Relaxed surfaces of CsIBr2 (Pnma)

Miller indices refer to the conventional cell with roughly a = 10.7 Å, b = 6.5 Å, c = 9.2 Å. A slab's termination, or an adsorbate's site, needn't be the most stable one. Unless it was free, the lattice is the bulk crystal's, which may come from another functional.

A (010) slab (16 Br, 8 Cs and 8 I atoms), relaxed in r2SCAN+rVV10:
32
Lattice="9.1445 0 0 0 10.5979 0 0 0 26.1726" pbc="T T F"
I 0.376 1.346 8.136
Br 7.819 3.54 8.103
I 4.196 6.645 8.136
Br 5.898 8.839 8.103
Cs 4.787 1.704 8.217
Br 2.498 4.556 8.214
Cs 8.93 7.003 8.217
Br 2.075 9.855 8.214
Cs 0.281 3.548 11.401
Cs 4.291 8.847 11.401
Br 6.993 0.754 11.464
Br 3.321 1.777 11.484
I 5.028 3.992 11.47
Br 6.723 6.053 11.464
Br 1.251 7.076 11.484
I 8.689 9.291 11.47
I 0.456 1.307 14.703
Br 7.894 3.522 14.689
Br 2.421 4.545 14.709
I 4.117 6.606 14.703
Br 5.823 8.821 14.689
Br 2.151 9.844 14.709
Cs 4.853 1.751 14.772
Cs 8.864 7.05 14.772
Br 7.07 0.743 17.958
Cs 0.214 3.595 17.955
I 4.948 3.953 18.037
Br 6.647 6.042 17.958
Cs 4.358 8.894 17.955
I 8.769 9.252 18.037
Br 3.247 1.759 18.069
Br 1.326 7.058 18.069

A (100) slab (16 Br, 8 Cs and 8 I atoms), relaxed in r2SCAN+rVV10:
32
Lattice="6.5284 0 0 0 9.1445 0 0 0 39.1106" pbc="T T F"
Br 4.896 2.49 8.172
I 4.896 4.127 10.22
Cs 4.896 8.945 10.636
Br 1.632 1.136 10.664
Br 4.896 5.871 12.47
Cs 1.632 4.164 12.559
I 1.632 8.628 12.89
Br 4.896 2.127 13.493
Br 1.632 6.958 15
I 4.896 0.428 15.568
Cs 4.896 4.884 15.971
Br 1.632 3.294 16.064
Cs 1.632 0.261 17.813
Br 4.896 7.886 17.785
I 1.632 5.007 18.275
Br 4.896 2.437 18.774
Br 1.632 6.707 20.336
I 4.896 4.138 20.835
Br 1.632 1.258 21.326
Cs 4.896 8.884 21.297
Br 4.896 5.851 23.046
Cs 1.632 4.26 23.14
I 1.632 8.716 23.543
Br 4.896 2.187 24.11
Br 1.632 7.017 25.618
I 4.896 0.517 26.221
Br 1.632 3.274 26.641
Cs 4.896 4.98 26.552
Br 4.896 8.009 28.446
Cs 1.632 0.199 28.475
I 1.632 5.018 28.891
Br 1.632 6.654 30.938

A (011) slab (16 Br, 8 Cs and 8 I atoms), relaxed in r2SCAN+rVV10:
32
Lattice="10.5979 0 0 0 11.2357 0 0 0 26.8335" pbc="T T F"
Br 4.219 0.839 8.222
Br 1.08 6.457 8.222
I 9.482 5.183 9.1
I 6.415 10.801 9.1
Cs 3.666 4.256 9.596
Cs 1.633 9.874 9.596
Br 7.194 3.905 10.004
Br 8.703 9.523 10.004
Br 1.645 1.946 11.296
Br 3.654 7.564 11.296
Cs 8.703 1.311 11.932
Cs 7.194 6.929 11.932
I 3.89 0.6 12.313
I 1.409 6.217 12.313
Br 9.94 4.905 13.36
Br 5.957 10.523 13.36
Br 4.641 4.65 13.473
Br 0.658 10.268 13.473
I 6.708 3.338 14.521
I 9.188 8.956 14.521
Cs 1.895 2.627 14.901
Cs 3.404 8.244 14.901
Br 8.953 1.992 15.538
Br 6.944 7.609 15.538
Br 3.404 0.032 16.83
Br 1.895 5.65 16.83
Cs 8.965 5.299 17.238
Cs 6.932 10.917 17.238
I 4.183 4.372 17.734
I 1.116 9.99 17.734
Br 6.379 3.098 18.611
Br 9.518 8.716 18.611

A (210) slab (24 Br, 12 Cs and 12 I atoms), relaxed in r2SCAN+rVV10 with the first 16 atoms held:
48
Lattice="9.1445 0 0 0 16.8165 0 0 0 28.016" pbc="T T F"
Br 3.316 6.533 12.304
Br 1.256 14.942 12.304
Br 2.137 2.394 12.384
Br 2.435 10.802 12.384
Cs 0.298 7.662 13.695
Cs 4.274 16.07 13.695
I 0.444 3.697 13.99
I 5.016 7.931 14.026
I 4.129 12.106 13.99
I 8.701 16.339 14.026
Cs 4.871 3.966 14.321
Cs 8.846 12.375 14.321
Br 7.007 0.826 15.632
Br 6.709 9.235 15.632
Br 7.888 5.095 15.712
Br 5.828 13.503 15.712
Br 0.982 3.091 7.991
Br 3.591 11.499 7.991
Br 2.28 7.329 8.293
Br 2.292 15.737 8.293
Cs 3.939 4.259 9.608
Cs 0.633 12.668 9.608
I 8.552 4.51 9.69
I 5.165 12.918 9.69
I 3.983 0.263 9.841
I 0.589 8.671 9.841
Cs 8.843 0.627 10.235
Cs 4.873 9.035 10.235
Br 6.9 5.863 11.404
Br 6.816 14.271 11.404
Br 5.722 1.734 11.486
Br 7.995 10.142 11.486
Br 3.423 1.486 16.53
Br 1.15 9.894 16.53
Br 2.328 5.765 16.612
Br 2.244 14.174 16.612
Cs 0.301 2.594 17.781
Cs 4.271 11.002 17.781
I 5.161 2.957 18.175
I 8.556 11.366 18.175
I 3.98 7.119 18.326
I 0.593 15.527 18.326
Cs 8.511 7.369 18.409
Cs 5.205 15.777 18.409
Br 6.852 4.299 19.723
Br 6.864 12.708 19.723
Br 8.163 0.129 20.025
Br 5.554 8.538 20.025

A (110) slab (16 Br, 8 Cs and 8 I atoms), relaxed in r2SCAN+rVV10 with the first 14 atoms held:
32
Lattice="9.1445 0 0 0 12.4473 0 0 0 28.3018" pbc="T T F"
I 4.129 12.075 12.054
Br 3.316 6.259 12.305
Cs 8.846 12.438 12.278
Br 5.828 1.516 13.217
Cs 0.298 7.784 13.245
I 5.016 8.147 13.468
Br 2.137 2.378 13.748
Br 6.709 9.908 14.553
I 0.444 4.139 14.833
Cs 4.871 4.503 15.057
Br 1.256 10.77 15.084
Br 7.888 6.027 15.997
Cs 4.274 12.295 16.024
I 8.701 0.211 16.248
Br 2.37 5.722 8.304
I 0.628 7.529 9.281
Br 1.046 1.609 9.388
Cs 4.872 7.971 9.584
Br 8.011 9.402 10.317
Cs 4.006 3.247 10.535
I 8.591 3.504 10.495
Br 2.467 10.306 10.975
Br 6.915 5.349 11.64
Br 2.343 6.937 16.662
Br 7.04 1.98 17.327
I 4.018 8.782 17.807
Cs 8.579 9.039 17.767
Br 3.438 2.884 17.985
Cs 0.3 4.315 18.718
Br 5.618 10.677 18.914
I 5.2 4.757 19.021
Br 6.942 6.565 19.998

A (101) slab (16 Br, 8 Cs and 8 I atoms), relaxed in r2SCAN+rVV10:
32
Lattice="6.5284 0 0 0 13.9978 0 0 0 29.8034" pbc="T T F"
Br 1.632 0.646 8.17
Cs 4.896 8.622 9.17
Cs 4.896 1.859 9.297
Br 4.896 12.193 9.297
Br 1.632 9.459 9.923
I 1.632 6.658 10.157
Br 1.632 3.988 10.289
I 1.632 0.218 10.866
I 4.896 11.721 11.918
I 4.896 5.25 12.627
Br 4.896 2.484 12.73
Br 4.896 7.938 12.664
Cs 1.632 10.085 13.442
Br 1.632 13.823 13.562
Cs 1.632 3.463 14.024
Br 4.896 11.116 14.648
Br 1.632 6.805 15.155
Cs 4.896 0.461 15.78
Br 4.896 4.099 16.241
Cs 4.896 7.837 16.362
Br 1.632 1.44 17.074
Br 1.632 9.984 17.139
I 1.632 12.672 17.177
I 1.632 6.201 17.885
I 4.896 3.706 18.938
Br 4.896 13.934 19.515
I 4.896 11.264 19.646
Br 4.896 8.462 19.881
Cs 1.632 2.065 20.506
Br 1.632 5.729 20.506
Cs 1.632 9.3 20.633
Br 4.896 3.278 21.633

A (001) slab (16 Br, 8 Cs and 8 I atoms), relaxed in r2SCAN+rVV10:
32
Lattice="6.5284 0 0 0 10.5979 0 0 0 34.371" pbc="T T F"
Br 1.632 9.854 8.165
Br 4.896 7.071 8.989
I 1.632 1.289 9.792
Cs 4.896 3.459 10.16
Cs 1.632 7.126 10.643
I 4.896 9.226 10.719
Br 1.632 3.623 11.486
Br 4.896 0.674 12.482
Br 4.896 6.092 12.746
Br 1.632 8.829 13.678
I 4.896 4.011 14.42
Cs 1.632 1.759 14.519
Cs 4.896 8.855 15.246
I 1.632 6.602 15.369
Br 4.896 1.777 16.106
Br 1.632 4.53 17.051
Br 1.632 9.829 17.32
Br 4.896 7.076 18.265
I 1.632 1.303 19.002
Cs 4.896 3.556 19.125
Cs 1.632 7.058 19.852
I 4.896 9.31 19.951
Br 1.632 3.53 20.693
Br 4.896 0.793 21.625
Br 4.896 5.973 21.889
Br 1.632 8.922 22.884
Cs 1.632 1.827 23.728
I 4.896 3.927 23.652
Cs 4.896 8.758 24.211
I 1.632 6.588 24.579
Br 4.896 1.772 25.382
Br 1.632 4.555 26.206

A (012) slab (24 Br, 12 Cs and 12 I atoms), relaxed in r2SCAN+rVV10 with the first 26 atoms held:
48
Lattice="10.5979 0 0 0 15.9406 0 0 0 31.1163" pbc="T T F"
Br 3.519 15.426 12.657
Br 7.079 11.311 12.842
I 6.6 6.989 13.322
Cs 7.027 14.876 13.441
Br 6.066 2.835 13.564
Br 0.767 2.664 13.808
Cs 1.728 6.564 13.93
I 1.301 14.451 14.049
Br 1.78 10.129 14.529
Br 8.818 6.014 14.714
I 9.297 1.693 15.195
Cs 8.87 9.58 15.314
Br 9.831 13.479 15.436
Br 4.532 13.308 15.68
Cs 3.571 1.267 15.802
I 3.998 9.154 15.921
Br 3.519 4.833 16.402
Br 7.079 0.718 16.587
I 6.6 12.337 17.067
Cs 7.027 4.283 17.186
Br 6.066 8.183 17.309
Br 0.767 8.012 17.553
Cs 1.728 11.911 17.675
I 1.301 3.858 17.794
Br 1.78 15.477 18.274
Br 8.818 11.362 18.46
Br 4.492 2.116 8.21
I 6.614 1.351 9.593
Cs 1.696 1.022 10.138
Br 0.884 13.172 10.174
Br 1.751 4.694 10.752
Br 8.924 0.629 11.023
I 9.336 12.233 11.488
Cs 8.722 4.099 11.602
Br 4.532 7.97 11.97
Cs 3.64 11.756 12.091
I 3.94 3.756 12.154
I 9.239 7.091 18.962
Cs 8.939 15.032 19.025
Br 9.831 2.877 19.146
Cs 3.423 6.748 19.514
I 4.037 14.555 19.629
Br 3.625 10.218 20.094
Br 7.05 6.154 20.364
Br 6.183 13.616 20.942
Cs 6.995 9.825 20.978
I 1.315 9.496 21.523
Br 9.791 8.731 22.906
